Relaxed structures from a DFT study of Mo((CH3)3CN)2(N(CH3)2)2 adsorbed on Mo(110) precovered with 1.7 N(CH3)2 per nm²

They can include metastable forms and reference structures, such as a clean host or a free molecule. Learned potentials proposed many of the starting structures, and made any amorphous part.

A slab (C6H18Mo100N3), relaxed in rev-vdW-DF2 with the first 50 atoms held:
127
Lattice="13.6343 0 0 -4.5448 12.8545 0 0 0 25" pbc="T T F"
Mo 0 0 6
Mo 2.727 0 6
Mo 5.454 0 6
Mo 8.181 0 6
Mo 10.907 0 6
Mo -0.909 2.571 6
Mo 1.818 2.571 6
Mo 4.545 2.571 6
Mo 7.272 2.571 6
Mo 9.998 2.571 6
Mo -1.818 5.142 6
Mo 0.909 5.142 6
Mo 3.636 5.142 6
Mo 6.363 5.142 6
Mo 9.089 5.142 6
Mo -2.727 7.713 6
Mo 0 7.713 6
Mo 2.727 7.713 6
Mo 5.454 7.713 6
Mo 8.181 7.713 6
Mo -3.636 10.284 6
Mo -0.909 10.284 6
Mo 1.818 10.284 6
Mo 4.545 10.284 6
Mo 7.272 10.284 6
Mo 0.909 1.286 8.226
Mo 3.636 1.286 8.226
Mo 6.363 1.286 8.226
Mo 9.089 1.286 8.226
Mo 11.816 1.286 8.226
Mo 0 3.856 8.226
Mo 2.727 3.856 8.226
Mo 5.454 3.856 8.226
Mo 8.181 3.856 8.226
Mo 10.907 3.856 8.226
Mo -0.909 6.427 8.226
Mo 1.818 6.427 8.226
Mo 4.545 6.427 8.226
Mo 7.272 6.427 8.226
Mo 9.999 6.427 8.226
Mo -1.818 8.998 8.226
Mo 0.909 8.998 8.226
Mo 3.636 8.998 8.226
Mo 6.363 8.998 8.226
Mo 9.089 8.998 8.226
Mo -2.727 11.569 8.226
Mo 0 11.569 8.226
Mo 2.727 11.569 8.226
Mo 5.454 11.569 8.226
Mo 8.181 11.569 8.226
Mo 12.719 2.582 10.447
Mo -1.81 5.136 10.448
Mo 0.914 5.142 10.446
Mo 8.176 7.716 10.447
Mo 10.903 7.715 10.446
Mo 7.26 10.287 10.448
Mo 6.37 12.842 10.448
Mo -1.813 12.853 10.444
Mo 5.455 0.001 10.459
Mo 1.818 2.571 10.452
Mo 4.542 2.572 10.459
Mo 7.26 2.57 10.455
Mo 9.986 2.582 10.467
Mo 3.638 5.139 10.455
Mo 6.369 5.135 10.46
Mo 9.099 5.13 10.474
Mo -0.006 7.724 10.468
Mo 2.722 7.723 10.458
Mo 5.448 7.713 10.456
Mo -0.906 10.284 10.477
Mo 1.831 10.284 10.456
Mo 4.545 10.28 10.456
Mo 9.993 10.285 10.475
Mo -4.535 12.844 10.462
Mo 3.637 12.852 10.46
Mo 10 6.453 12.549
Mo 9.076 1.247 12.566
Mo 0.917 1.321 12.563
Mo 3.637 1.296 12.582
Mo 6.365 1.306 12.59
Mo 11.811 1.289 12.56
Mo -0.019 3.86 12.585
Mo 2.739 3.865 12.597
Mo 5.479 3.851 12.608
Mo -0.901 6.387 12.556
Mo 1.841 6.406 12.581
Mo 4.547 6.427 12.602
Mo 7.239 6.431 12.581
Mo 3.605 9.005 12.607
Mo 6.343 9.007 12.587
Mo 9.093 8.974 12.558
Mo 2.733 11.55 12.584
Mo 5.489 11.546 12.596
Mo -0.012 11.612 12.57
Mo 10.889 3.8 12.698
Mo 8.197 3.913 12.701
Mo 0.899 8.94 12.69
Mo -1.784 9.045 12.682
Mo -2.757 11.53 12.687
Mo 8.19 11.623 12.693
N 9.551 3.876 14.446
N -0.443 8.981 14.442
N 9.527 11.571 14.446
H 0.559 0.845 14.787
H 9.437 1.751 14.797
H 9.661 6.013 14.752
H -0.578 6.848 14.764
H 9.458 9.438 14.766
H -0.355 11.111 14.781
C 9.503 2.712 15.349
C 9.607 5.059 15.323
C -0.482 7.803 15.325
C -0.333 10.147 15.335
C 9.422 10.397 15.329
C -4.081 12.742 15.341
H 8.697 5.137 15.949
H 0.448 7.711 15.918
H 0.606 10.113 15.916
H 8.478 10.417 15.904
H 8.618 12.821 15.927
H 10.421 2.647 15.966
H 8.624 2.771 16.017
H 10.495 5.017 15.981
H -1.344 7.862 16.018
H -1.184 10.192 16.044
H -3.365 10.354 16.042
H -3.224 12.682 16.039

A slab (C6H18Mo100N3), relaxed in rev-vdW-DF2 with the first 50 atoms held:
127
Lattice="13.6343 0 0 -4.5448 12.8545 0 0 0 25" pbc="T T F"
Mo 0 0 6
Mo 2.727 0 6
Mo 5.454 0 6
Mo 8.181 0 6
Mo 10.907 0 6
Mo -0.909 2.571 6
Mo 1.818 2.571 6
Mo 4.545 2.571 6
Mo 7.272 2.571 6
Mo 9.998 2.571 6
Mo -1.818 5.142 6
Mo 0.909 5.142 6
Mo 3.636 5.142 6
Mo 6.363 5.142 6
Mo 9.089 5.142 6
Mo -2.727 7.713 6
Mo 0 7.713 6
Mo 2.727 7.713 6
Mo 5.454 7.713 6
Mo 8.181 7.713 6
Mo -3.636 10.284 6
Mo -0.909 10.284 6
Mo 1.818 10.284 6
Mo 4.545 10.284 6
Mo 7.272 10.284 6
Mo 0.909 1.286 8.226
Mo 3.636 1.286 8.226
Mo 6.363 1.286 8.226
Mo 9.089 1.286 8.226
Mo 11.816 1.286 8.226
Mo 0 3.856 8.226
Mo 2.727 3.856 8.226
Mo 5.454 3.856 8.226
Mo 8.181 3.856 8.226
Mo 10.907 3.856 8.226
Mo -0.909 6.427 8.226
Mo 1.818 6.427 8.226
Mo 4.545 6.427 8.226
Mo 7.272 6.427 8.226
Mo 9.999 6.427 8.226
Mo -1.818 8.998 8.226
Mo 0.909 8.998 8.226
Mo 3.636 8.998 8.226
Mo 6.363 8.998 8.226
Mo 9.089 8.998 8.226
Mo -2.727 11.569 8.226
Mo 0 11.569 8.226
Mo 2.727 11.569 8.226
Mo 5.454 11.569 8.226
Mo 8.181 11.569 8.226
Mo 2.723 0.002 10.448
Mo 13.626 0.009 10.444
Mo 0.913 5.139 10.445
Mo 8.184 7.71 10.443
Mo 1.831 10.283 10.449
Mo 4.545 10.282 10.446
Mo 6.379 12.852 10.447
Mo 5.455 0.003 10.459
Mo 8.18 0.001 10.454
Mo -0.914 2.582 10.457
Mo 1.815 2.572 10.454
Mo 4.54 2.573 10.459
Mo 7.26 2.571 10.456
Mo 9.991 2.581 10.473
Mo -1.813 5.139 10.457
Mo 3.641 5.145 10.455
Mo 6.37 5.132 10.461
Mo 9.101 5.13 10.473
Mo -0.01 7.72 10.47
Mo 2.72 7.722 10.46
Mo 5.45 7.712 10.453
Mo 10.888 7.717 10.459
Mo -0.897 10.271 10.464
Mo 7.286 10.278 10.465
Mo 9.99 10.281 10.475
Mo -2.708 11.605 12.547
Mo 0.897 1.298 12.591
Mo 3.628 1.319 12.59
Mo 6.357 1.309 12.59
Mo 9.08 1.252 12.565
Mo 11.838 1.251 12.585
Mo -0.019 3.849 12.595
Mo 2.728 3.852 12.6
Mo 5.481 3.855 12.607
Mo -0.903 6.382 12.556
Mo 1.838 6.405 12.579
Mo 4.536 6.414 12.599
Mo 7.264 6.429 12.57
Mo 9.976 6.482 12.565
Mo 3.592 9.003 12.596
Mo 6.338 8.982 12.557
Mo 2.731 11.55 12.589
Mo 0.026 11.606 12.555
Mo 5.449 11.559 12.567
Mo 10.891 3.792 12.693
Mo 8.203 3.91 12.701
Mo 0.895 8.937 12.692
Mo 9.15 9.037 12.699
Mo -1.786 9.057 12.684
Mo 8.128 11.53 12.7
N 9.557 3.857 14.444
N -0.442 8.992 14.442
N 8.604 10.27 14.449
H 6.637 9.41 14.746
H 9.431 1.726 14.777
H 9.686 5.989 14.774
H -0.601 6.859 14.764
H -3.096 11.13 14.808
H -0.334 11.119 14.784
C 9.503 2.684 15.336
C 9.618 5.03 15.333
C -0.496 7.814 15.325
C 7.506 9.809 15.315
C -0.313 10.155 15.337
C 9.667 10.721 15.36
H 10.421 2.606 15.95
H 0.432 7.712 15.92
H 0.636 10.113 15.903
H 7.102 10.638 15.928
H 8.624 2.741 16.004
H 10.503 4.973 15.995
H 8.706 5.11 15.956
H -1.359 7.882 16.015
H 7.849 8.999 15.986
H 10.045 9.884 15.979
H 9.299 11.522 16.029
H -1.152 10.202 16.059

A slab (C6H18Mo100N3), relaxed in rev-vdW-DF2 with the first 50 atoms held:
127
Lattice="13.6343 0 0 -4.5448 12.8545 0 0 0 25" pbc="T T F"
Mo 0 0 6
Mo 2.727 0 6
Mo 5.454 0 6
Mo 8.181 0 6
Mo 10.907 0 6
Mo -0.909 2.571 6
Mo 1.818 2.571 6
Mo 4.545 2.571 6
Mo 7.272 2.571 6
Mo 9.998 2.571 6
Mo -1.818 5.142 6
Mo 0.909 5.142 6
Mo 3.636 5.142 6
Mo 6.363 5.142 6
Mo 9.089 5.142 6
Mo -2.727 7.713 6
Mo 0 7.713 6
Mo 2.727 7.713 6
Mo 5.454 7.713 6
Mo 8.181 7.713 6
Mo -3.636 10.284 6
Mo -0.909 10.284 6
Mo 1.818 10.284 6
Mo 4.545 10.284 6
Mo 7.272 10.284 6
Mo 0.909 1.286 8.226
Mo 3.636 1.286 8.226
Mo 6.363 1.286 8.226
Mo 9.089 1.286 8.226
Mo 11.816 1.286 8.226
Mo 0 3.856 8.226
Mo 2.727 3.856 8.226
Mo 5.454 3.856 8.226
Mo 8.181 3.856 8.226
Mo 10.907 3.856 8.226
Mo -0.909 6.427 8.226
Mo 1.818 6.427 8.226
Mo 4.545 6.427 8.226
Mo 7.272 6.427 8.226
Mo 9.999 6.427 8.226
Mo -1.818 8.998 8.226
Mo 0.909 8.998 8.226
Mo 3.636 8.998 8.226
Mo 6.363 8.998 8.226
Mo 9.089 8.998 8.226
Mo -2.727 11.569 8.226
Mo 0 11.569 8.226
Mo 2.727 11.569 8.226
Mo 5.454 11.569 8.226
Mo 8.181 11.569 8.226
Mo 2.723 -0.001 10.447
Mo 10.003 2.571 10.447
Mo 0.911 5.141 10.448
Mo 3.645 5.138 10.449
Mo -2.727 7.713 10.441
Mo 4.535 10.288 10.449
Mo 7.27 10.284 10.448
Mo 5.458 0.003 10.46
Mo 10.905 -0.001 10.453
Mo 13.629 0 10.455
Mo -0.903 2.571 10.455
Mo 1.82 2.572 10.453
Mo 4.544 2.574 10.459
Mo 7.267 2.568 10.46
Mo 6.34 5.146 10.457
Mo 9.075 5.149 10.468
Mo 11.807 5.152 10.458
Mo -0.01 7.725 10.462
Mo 2.734 7.718 10.475
Mo 5.447 7.707 10.474
Mo 8.191 7.701 10.462
Mo -3.627 10.273 10.458
Mo -0.894 10.276 10.468
Mo 1.84 10.279 10.457
Mo 3.636 12.851 10.459
Mo 1.803 6.39 12.539
Mo 6.377 9.035 12.539
Mo 0.91 1.291 12.603
Mo 3.635 1.298 12.59
Mo 6.363 1.285 12.594
Mo 9.09 1.273 12.59
Mo 11.816 1.28 12.603
Mo -0.001 3.829 12.588
Mo 2.736 3.845 12.59
Mo 8.172 3.818 12.561
Mo 10.908 3.824 12.579
Mo 5.428 3.884 12.598
Mo -0.951 6.396 12.557
Mo 9.131 9.03 12.556
Mo 2.752 11.542 12.598
Mo -2.727 11.601 12.579
Mo 0.009 11.607 12.561
Mo 5.445 11.581 12.59
Mo 8.182 11.597 12.588
Mo 9.968 6.373 12.67
Mo 4.619 6.46 12.705
Mo 7.298 6.48 12.688
Mo 0.882 8.946 12.688
Mo 3.562 8.965 12.705
Mo -1.788 9.052 12.67
N 8.654 6.44 14.444
N 4.091 7.712 14.447
N -0.476 8.983 14.445
H 8.522 4.311 14.781
H -0.562 6.849 14.772
H 2.158 6.825 14.771
H 6.026 8.598 14.77
H 8.737 8.572 14.772
H -0.344 11.111 14.782
C 8.62 5.268 15.337
C 3.02 7.239 15.337
C 8.77 7.61 15.329
C -0.589 7.812 15.329
C 5.163 8.187 15.336
C -0.445 10.155 15.339
H 9.554 5.183 15.926
H 9.717 7.583 15.899
H -1.534 7.841 15.903
H -1.38 10.239 15.924
H 7.762 5.329 16.033
H 3.387 6.434 16.001
H 5.559 7.361 15.958
H 0.25 7.766 16.049
H 2.624 8.065 15.959
H 4.797 8.993 15.999
H 0.411 10.092 16.038
H 7.933 7.654 16.054

A slab (C6H18Mo100N3), relaxed in rev-vdW-DF2 with the first 50 atoms held:
127
Lattice="13.6343 0 0 -4.5448 12.8545 0 0 0 25" pbc="T T F"
Mo 0 0 6
Mo 2.727 0 6
Mo 5.454 0 6
Mo 8.181 0 6
Mo 10.907 0 6
Mo -0.909 2.571 6
Mo 1.818 2.571 6
Mo 4.545 2.571 6
Mo 7.272 2.571 6
Mo 9.998 2.571 6
Mo -1.818 5.142 6
Mo 0.909 5.142 6
Mo 3.636 5.142 6
Mo 6.363 5.142 6
Mo 9.089 5.142 6
Mo -2.727 7.713 6
Mo 0 7.713 6
Mo 2.727 7.713 6
Mo 5.454 7.713 6
Mo 8.181 7.713 6
Mo -3.636 10.284 6
Mo -0.909 10.284 6
Mo 1.818 10.284 6
Mo 4.545 10.284 6
Mo 7.272 10.284 6
Mo 0.909 1.286 8.226
Mo 3.636 1.286 8.226
Mo 6.363 1.286 8.226
Mo 9.089 1.286 8.226
Mo 11.816 1.286 8.226
Mo 0 3.856 8.226
Mo 2.727 3.856 8.226
Mo 5.454 3.856 8.226
Mo 8.181 3.856 8.226
Mo 10.907 3.856 8.226
Mo -0.909 6.427 8.226
Mo 1.818 6.427 8.226
Mo 4.545 6.427 8.226
Mo 7.272 6.427 8.226
Mo 9.999 6.427 8.226
Mo -1.818 8.998 8.226
Mo 0.909 8.998 8.226
Mo 3.636 8.998 8.226
Mo 6.363 8.998 8.226
Mo 9.089 8.998 8.226
Mo -2.727 11.569 8.226
Mo 0 11.569 8.226
Mo 2.727 11.569 8.226
Mo 5.454 11.569 8.226
Mo 8.181 11.569 8.226
Mo 8.177 0.002 10.449
Mo 0.91 5.14 10.45
Mo 3.644 5.13 10.45
Mo 8.182 7.71 10.444
Mo 10.896 7.718 10.448
Mo -1.818 12.853 10.435
Mo 5.455 0.001 10.452
Mo 13.618 0.004 10.467
Mo -0.913 2.58 10.455
Mo 1.821 2.571 10.453
Mo 4.548 2.571 10.457
Mo 7.269 2.573 10.456
Mo 10.011 2.572 10.462
Mo 6.352 5.144 10.457
Mo 9.089 5.14 10.456
Mo 11.81 5.143 10.456
Mo -0.013 7.726 10.463
Mo 2.733 7.718 10.477
Mo 5.441 7.717 10.474
Mo -0.897 10.274 10.463
Mo 1.837 10.281 10.457
Mo 4.538 10.284 10.455
Mo 7.281 10.277 10.456
Mo 9.994 10.273 10.459
Mo 6.375 12.847 10.473
Mo 1.796 6.386 12.547
Mo 0.938 1.31 12.566
Mo 3.652 1.296 12.582
Mo 6.37 1.301 12.599
Mo 9.064 1.297 12.582
Mo -0.015 3.838 12.58
Mo 10.911 3.82 12.607
Mo 2.75 3.857 12.591
Mo 5.443 3.881 12.606
Mo 8.182 3.858 12.602
Mo -0.937 6.399 12.553
Mo 7.291 6.415 12.58
Mo 9.984 6.438 12.585
Mo 6.403 9.004 12.55
Mo 9.12 9.011 12.603
Mo 2.735 11.547 12.586
Mo -2.723 11.579 12.559
Mo 0.009 11.606 12.562
Mo 5.417 11.559 12.555
Mo 11.768 1.25 12.699
Mo 4.6 6.467 12.698
Mo 0.882 8.946 12.689
Mo 3.562 8.964 12.706
Mo -1.806 9.055 12.696
Mo 8.234 11.605 12.697
N 4.128 7.732 14.446
N -0.471 8.989 14.447
N 7.711 12.842 14.443
H 6.088 8.61 14.737
H 0.587 0.811 14.786
H -0.57 6.859 14.78
H 2.199 6.865 14.812
H -0.315 11.118 14.779
H 5.74 12.012 14.761
C 13.338 0.428 15.342
C -0.594 7.821 15.336
C 5.226 8.198 15.309
C -0.426 10.163 15.336
C 6.62 12.393 15.326
C 3.07 7.275 15.363
H 10.782 0.371 15.946
H 5.641 7.37 15.916
H -1.542 7.856 15.903
H -1.36 10.259 15.924
H 12.989 1.24 16.006
H 3.445 6.476 16.028
H 2.692 8.111 15.983
H 4.878 9.002 15.985
H 0.43 10.093 16.033
H 6.964 11.577 15.989
H 9.166 12.443 15.961
H 0.245 7.774 16.056

A slab (C18H48Mo101N7), relaxed in rev-vdW-DF2 with the first 50 atoms held:
174
Lattice="13.6343 0 0 -4.5448 12.8545 0 0 0 25" pbc="T T F"
Mo 0 0 6
Mo 2.727 0 6
Mo 5.454 0 6
Mo 8.181 0 6
Mo 10.907 0 6
Mo -0.909 2.571 6
Mo 1.818 2.571 6
Mo 4.545 2.571 6
Mo 7.272 2.571 6
Mo 9.998 2.571 6
Mo -1.818 5.142 6
Mo 0.909 5.142 6
Mo 3.636 5.142 6
Mo 6.363 5.142 6
Mo 9.089 5.142 6
Mo -2.727 7.713 6
Mo 0 7.713 6
Mo 2.727 7.713 6
Mo 5.454 7.713 6
Mo 8.181 7.713 6
Mo -3.636 10.284 6
Mo -0.909 10.284 6
Mo 1.818 10.284 6
Mo 4.545 10.284 6
Mo 7.272 10.284 6
Mo 0.909 1.286 8.226
Mo 3.636 1.286 8.226
Mo 6.363 1.286 8.226
Mo 9.089 1.286 8.226
Mo 11.816 1.286 8.226
Mo 0 3.856 8.226
Mo 2.727 3.856 8.226
Mo 5.454 3.856 8.226
Mo 8.181 3.856 8.226
Mo 10.907 3.856 8.226
Mo -0.909 6.427 8.226
Mo 1.818 6.427 8.226
Mo 4.545 6.427 8.226
Mo 7.272 6.427 8.226
Mo 9.999 6.427 8.226
Mo -1.818 8.998 8.226
Mo 0.909 8.998 8.226
Mo 3.636 8.998 8.226
Mo 6.363 8.998 8.226
Mo 9.089 8.998 8.226
Mo -2.727 11.569 8.226
Mo 0 11.569 8.226
Mo 2.727 11.569 8.226
Mo 5.454 11.569 8.226
Mo 8.181 11.569 8.226
Mo 4.562 2.586 10.433
Mo 7.295 2.558 10.444
Mo 3.622 5.151 10.433
Mo -2.705 7.699 10.443
Mo 0.001 7.727 10.449
Mo 2.71 7.732 10.44
Mo 8.16 7.722 10.449
Mo 7.258 10.291 10.441
Mo 9.981 10.255 10.423
Mo -1.819 12.852 10.426
Mo 5.429 0.024 10.462
Mo 8.165 0.005 10.45
Mo 10.912 0.01 10.458
Mo -0.864 2.53 10.494
Mo 1.83 2.561 10.487
Mo 9.997 2.569 10.463
Mo -1.787 5.124 10.451
Mo 0.895 5.131 10.47
Mo 6.388 5.141 10.456
Mo 9.091 5.143 10.46
Mo 5.442 7.727 10.473
Mo -0.938 10.285 10.464
Mo 1.788 10.302 10.486
Mo 4.541 10.286 10.464
Mo -4.526 12.833 10.479
Mo 10.913 3.831 12.546
Mo 5.46 3.868 12.461
Mo 4.532 6.408 12.533
Mo 10.036 6.42 12.525
Mo 1.841 6.469 12.547
Mo 9.023 8.962 12.481
Mo 6.416 1.282 12.609
Mo 9.087 1.327 12.604
Mo 11.82 1.303 12.627
Mo 2.693 3.871 12.582
Mo -1.76 8.939 12.588
Mo 0.946 9.021 12.596
Mo -2.761 11.492 12.635
Mo 2.731 11.58 12.591
Mo 5.434 11.614 12.555
Mo 8.127 11.585 12.564
Mo 3.641 1.298 12.666
Mo 8.242 3.919 12.704
Mo -0.914 6.398 12.661
Mo 7.227 6.405 12.67
Mo 6.332 8.923 12.677
Mo 3.663 9.082 12.699
Mo 0.044 3.909 12.756
Mo -0.019 11.581 12.948
Mo 0.916 1.242 13.006
N -0.312 5.342 14.483
N 7.799 5.255 14.457
N 5.026 9.049 14.46
H 1.756 5.996 14.65
H 5.947 2.452 14.681
H 9.756 6.152 14.667
H 8.654 10.014 14.727
N 3.958 1.697 14.805
H 3.996 3.826 14.763
H 4.806 6.948 14.822
H 10.513 8.803 14.777
H -1.454 9.551 14.788
N -3.055 10.931 14.769
H 5.202 11.184 14.771
H 8.667 11.833 14.818
Mo -1.82 12.75 14.756
H 5.788 0.657 14.877
H 5.84 4.586 14.907
N -0.125 11.599 14.939
N 1.033 0.998 14.992
H 2.374 3.074 15.009
H 11.41 4.585 15.023
C 5.365 1.63 15.172
C 0.806 5.926 15.239
H 1.291 9.267 15.188
C -2.495 9.646 15.163
C 9.178 10.907 15.156
H 12.043 1.724 15.34
C 3.443 2.985 15.254
C 8.904 5.769 15.27
C 5.226 10.22 15.326
H 2.545 11.547 15.312
C 6.776 4.84 15.425
C -1.431 5.227 15.438
C 4.937 7.901 15.372
H 0.555 6.93 15.621
H -1.864 6.22 15.669
H 0.328 3.382 15.767
H 12.151 0.049 15.94
H 9.329 4.98 15.923
H 8.565 6.613 15.905
H 6.2 10.159 15.853
H 7.119 3.967 16.013
H 5.859 7.799 15.98
C 12.443 1.084 16.149
H 1.089 5.29 16.101
H 6.543 5.657 16.136
H 4.074 8.012 16.059
H -0.204 9.021 16.148
C 0.748 9.561 16.109
H 4.427 10.297 16.087
C 0.578 11.092 16.145
C 0.331 1.291 16.266
H 5.528 1.76 16.264
H 3.572 3.13 16.348
H -2.448 9.512 16.265
H 9.026 10.834 16.253
C 2.006 11.659 16.271
H -1.095 4.784 16.392
H 2.026 12.714 16.562
C 0.529 2.763 16.651
H 1.547 2.956 17.011
H 1.354 9.231 16.968
H 2.557 11.095 17.039
H 11.95 1.387 17.088
H -3.751 12.223 17.256
C 0.927 0.446 17.406
H -1.239 11.073 17.37
C -0.224 11.498 17.394
H 2.007 0.656 17.498
H -0.169 3.038 17.456
H -0.303 12.596 17.453
H 0.27 11.148 18.314
H 0.461 0.714 18.367

A slab (C18H48Mo101N7), relaxed in rev-vdW-DF2 with the first 50 atoms held:
174
Lattice="13.6343 0 0 -4.5448 12.8545 0 0 0 25" pbc="T T F"
Mo 0 0 6
Mo 2.727 0 6
Mo 5.454 0 6
Mo 8.181 0 6
Mo 10.907 0 6
Mo -0.909 2.571 6
Mo 1.818 2.571 6
Mo 4.545 2.571 6
Mo 7.272 2.571 6
Mo 9.998 2.571 6
Mo -1.818 5.142 6
Mo 0.909 5.142 6
Mo 3.636 5.142 6
Mo 6.363 5.142 6
Mo 9.089 5.142 6
Mo -2.727 7.713 6
Mo 0 7.713 6
Mo 2.727 7.713 6
Mo 5.454 7.713 6
Mo 8.181 7.713 6
Mo -3.636 10.284 6
Mo -0.909 10.284 6
Mo 1.818 10.284 6
Mo 4.545 10.284 6
Mo 7.272 10.284 6
Mo 0.909 1.286 8.226
Mo 3.636 1.286 8.226
Mo 6.363 1.286 8.226
Mo 9.089 1.286 8.226
Mo 11.816 1.286 8.226
Mo 0 3.856 8.226
Mo 2.727 3.856 8.226
Mo 5.454 3.856 8.226
Mo 8.181 3.856 8.226
Mo 10.907 3.856 8.226
Mo -0.909 6.427 8.226
Mo 1.818 6.427 8.226
Mo 4.545 6.427 8.226
Mo 7.272 6.427 8.226
Mo 9.999 6.427 8.226
Mo -1.818 8.998 8.226
Mo 0.909 8.998 8.226
Mo 3.636 8.998 8.226
Mo 6.363 8.998 8.226
Mo 9.089 8.998 8.226
Mo -2.727 11.569 8.226
Mo 0 11.569 8.226
Mo 2.727 11.569 8.226
Mo 5.454 11.569 8.226
Mo 8.181 11.569 8.226
Mo 2.736 0.019 10.431
Mo -0.886 2.559 10.442
Mo 1.842 2.556 10.447
Mo 10.017 2.597 10.425
Mo -1.804 5.147 10.438
Mo 6.364 5.135 10.446
Mo 9.078 5.156 10.444
Mo 2.729 7.706 10.441
Mo 8.165 7.72 10.433
Mo 1.799 10.257 10.435
Mo -4.533 12.848 10.449
Mo 3.635 12.853 10.433
Mo 10.893 0.028 10.461
Mo 4.574 2.548 10.488
Mo 7.302 2.56 10.466
Mo 0.922 5.128 10.47
Mo 3.633 5.139 10.463
Mo -2.717 7.714 10.483
Mo -0.025 7.718 10.48
Mo 5.443 7.724 10.453
Mo -3.615 10.283 10.467
Mo -0.943 10.308 10.469
Mo 4.512 10.301 10.472
Mo 7.229 10.309 10.46
Mo 0.928 12.832 10.472
Mo 10.951 3.891 12.471
Mo 9.971 6.429 12.54
Mo 0.882 8.976 12.497
Mo 9.032 8.995 12.535
Mo -0.036 11.593 12.54
Mo 0.964 1.248 12.583
Mo 3.611 1.31 12.612
Mo 11.88 1.263 12.587
Mo 9.138 1.35 12.645
Mo -0.006 3.841 12.551
Mo 5.453 3.853 12.597
Mo 8.142 3.901 12.592
Mo 4.585 6.423 12.56
Mo 7.251 6.433 12.583
Mo 3.656 8.961 12.597
Mo 6.358 9.011 12.588
Mo 8.147 11.584 12.572
Mo 2.793 3.886 12.694
Mo -0.883 6.436 12.669
Mo 1.757 6.365 12.668
Mo -2.819 11.514 12.682
Mo 2.712 11.537 12.681
Mo -1.808 8.996 12.903
Mo 6.39 1.24 12.991
Mo 5.449 11.62 12.973
N 2.233 5.118 14.452
N -1.431 7.438 14.514
N -2.686 10.314 14.503
H 2.524 8.926 14.635
H 9.27 8.913 14.615
H 0.272 4.249 14.736
H 10.145 6.771 14.712
Mo 8.24 0.042 14.764
N 9.438 1.876 14.776
H 11.356 2.799 14.824
H 7.836 3.258 14.784
H 9.505 4.003 14.767
H 4.175 9.693 14.827
N 2.554 11.045 14.833
H 11.36 0.983 14.879
H 4.143 6.024 14.859
N 6.53 1.189 14.968
H 0.567 7.977 14.995
H 0.621 10.212 15.035
N 5.361 11.745 14.97
C 3.119 9.743 15.142
C 9.744 9.783 15.146
H -1.179 11.656 15.112
H 0.724 12.005 15.094
C 10.826 1.895 15.214
C 8.876 3.163 15.159
H 5.187 3.531 15.242
H 6.882 9.542 15.209
C 1.204 4.493 15.298
C 11.101 6.846 15.285
H 8.982 10.558 15.299
H 3.867 1.276 15.396
C 3.231 5.671 15.383
C 1.215 11.074 15.397
C -0.375 7.713 15.501
H 11.369 5.833 15.64
C -1.98 11.059 15.554
H 7.904 12.167 15.589
H 1.582 3.561 15.76
H 2.807 6.529 15.943
H -2.674 11.769 16.046
H 3.562 4.914 16.115
H 0.877 5.174 16.108
H -0.181 6.824 16.129
H 9.988 9.35 16.138
C 6.339 9.76 16.147
C 5.861 1.699 16.193
C 5.709 3.23 16.169
H 6.659 3.772 16.227
H 10.846 7.461 16.17
H -0.669 8.536 16.18
H 5.448 9.122 16.179
H 3.072 9.488 16.222
C 6.002 11.263 16.222
C 4.427 1.148 16.341
H 10.915 1.941 16.32
H 8.834 3.308 16.259
H -1.565 10.392 16.338
H 1.232 11.025 16.51
C 7.317 12.022 16.512
H 4.413 0.09 16.625
H 11.669 0.153 16.949
H 5.095 3.551 17.025
H 6.984 9.47 16.991
H 3.893 1.707 17.125
H 7.928 11.456 17.232
H 4.11 10.974 17.306
C 6.686 1.278 17.421
H 7.704 1.698 17.374
C 5.055 11.526 17.408
H 6.762 0.179 17.479
H 4.828 12.604 17.48
H 6.219 1.631 18.354
H 5.524 11.225 18.358
